Relaxed structures from a DFT study of rutile TiO2 with 1 Ge for Ti in 8 formula units; (001) film at 0% biaxial strain

They can include metastable forms, forms that only their symmetry keeps from distorting, and reference structures, such as a clean host or a free molecule. Many lattices were held, and may come from another functional. Learned potentials proposed many of the starting structures, and made any amorphous part.

A crystal, started in the rutile structure (GeTi7O16), loosely relaxed in PBEsol while clamped as a (001) film:
{"group": "Imm2", "cell": {"a": 6.455, "b": 11.743, "c": 6.487}, "sites": [["Ge", "2a", 0, 0, 0.499], ["O", "4c", 0.1966, 0, 0.9976], ["O", "4c", 0.1983, 0.5, 0.9988], ["O", "4d", 0, 0.1207, 0.3047], ["O", "4d", 0, 0.121, 0.691], ["O", "4d", 0, 0.3732, 0.3035], ["O", "4d", 0, 0.375, 0.6939], ["O", "8e", 0.1951, 0.2498, 0.9983], ["Ti", "2b", 0, 0.5, 0.4878], ["Ti", "4d", 0, 0.1241, 0.0092], ["Ti", "4d", 0, 0.2503, 0.5129], ["Ti", "4d", 0, 0.3747, 0.0009]]}

A crystal, started in the rutile structure (GeTi7O16), relaxed in PBEsol while clamped as a (001) film:
{"group": "C2/m", "cell": {"a": 13.411, "b": 6.455, "c": 6.487, "beta": 118.86}, "sites": [["Ge", "2b", 0, 0.5, 0], ["O", "4g", 0, 0.1983, 0], ["O", "4h", 0, 0.3034, 0.5], ["O", "4i", 0.1205, 0.5, 0.3136], ["O", "4i", 0.1211, 0.5, 0.9284], ["O", "4i", 0.1247, 0, 0.4279], ["O", "4i", 0.1267, 0, 0.8197], ["O", "8j", 0.2498, 0.3048, 0.749], ["Ti", "2c", 0, 0, 0.5], ["Ti", "4i", 0.1242, 0.5, 0.6381], ["Ti", "4i", 0.1252, 0, 0.1123], ["Ti", "4i", 0.2498, 0, 0.7301]]}

A crystal, started in the rutile structure (GeTi7O16), relaxed in r2SCAN+rVV10 while clamped as a (001) film:
{"group": "C2/m", "cell": {"a": 13.431, "b": 6.444, "c": 6.465, "beta": 118.72}, "sites": [["Ge", "2b", 0, 0.5, 0], ["O", "4g", 0, 0.1993, 0], ["O", "4h", 0, 0.3032, 0.5], ["O", "4i", 0.1203, 0.5, 0.3135], ["O", "4i", 0.1206, 0.5, 0.9278], ["O", "4i", 0.1253, 0, 0.4286], ["O", "4i", 0.1265, 0, 0.8203], ["O", "8j", 0.2497, 0.3047, 0.7493], ["Ti", "2c", 0, 0, 0.5], ["Ti", "4i", 0.1242, 0.5, 0.6347], ["Ti", "4i", 0.125, 0, 0.1153], ["Ti", "4i", 0.2497, 0.5, 0.2649]]}

A crystal, started in the rutile structure (GeTi7O16), relaxed in LDA while clamped as a (001) film:
{"group": "C2/m", "cell": {"a": 13.308, "b": 6.404, "c": 6.416, "beta": 118.79}, "sites": [["Ge", "2b", 0, 0.5, 0], ["O", "4g", 0, 0.1991, 0], ["O", "4h", 0, 0.3029, 0.5], ["O", "4i", 0.1205, 0.5, 0.3147], ["O", "4i", 0.1212, 0.5, 0.9279], ["O", "4i", 0.125, 0, 0.428], ["O", "4i", 0.1268, 0, 0.8207], ["O", "8j", 0.2499, 0.3044, 0.749], ["Ti", "2c", 0, 0, 0.5], ["Ti", "4i", 0.1243, 0.5, 0.6328], ["Ti", "4i", 0.1251, 0, 0.1171], ["Ti", "4i", 0.2499, 0, 0.7369]]}
